Relaxed structures: Cmcm BaPd(010) on Im-3m W(100)

1 cell of BaPd(010) on 2 of W(100), with [001] along [01-1]; the film is strained by +1.7% and −3.1% in the plane and +1.4% along its normal. The learned potential PET-MAD placed the film on the substrate, for up to three pairs of terminations. DFT then relaxed up to 6 Å on each side of the interface, with the rest of the substrate held and the rest of the film rigid, and the same atoms of each slab alone.

The interface (4 Ba, 4 Pd and 16 W atoms), relaxed in r2SCAN+rVV10:
24
Lattice="3.1589 3.1589 0 -3.1589 3.1589 0 0 0 35.84" pbc="T T F"
W -1.573 1.579 6.51
W -1.573 4.738 6.51
W -3.156 3.159 7.905
W 0.002 3.159 7.905
W -1.579 1.579 9.556
W 1.58 1.579 9.556
W 0 0 11.099
W 0 3.159 11.099
W -1.579 1.579 12.709
W 1.58 1.579 12.697
W 0 0 14.257
W 0 3.159 14.257
W 1.58 1.58 15.842
W -1.579 1.579 15.908
W -3.157 3.16 17.353
W 0 3.158 17.37
Pd 1.581 1.581 18.888
Ba -1.577 1.578 20.204
Pd -3.145 3.146 22.845
Ba 0.019 3.143 23.465
Ba -3.141 3.142 26.122
Pd 0.02 3.148 26.952
Pd -1.556 1.562 28.512
Ba -1.558 4.724 29.491

The strained slab of Cmcm BaPd(010) alone (4 Ba and 4 Pd atoms), relaxed in r2SCAN+rVV10:
8
Lattice="3.1589 3.1589 0 -3.1589 3.1589 0 0 0 22.4" pbc="T T F"
Ba -1.56 1.565 6.539
Pd -1.56 4.722 7.525
Pd -3.143 3.145 9.084
Ba 0.019 3.143 9.902
Ba 0.016 6.301 12.492
Pd 0.018 3.147 13.322
Pd -1.558 1.562 14.882
Ba -1.56 4.723 15.861
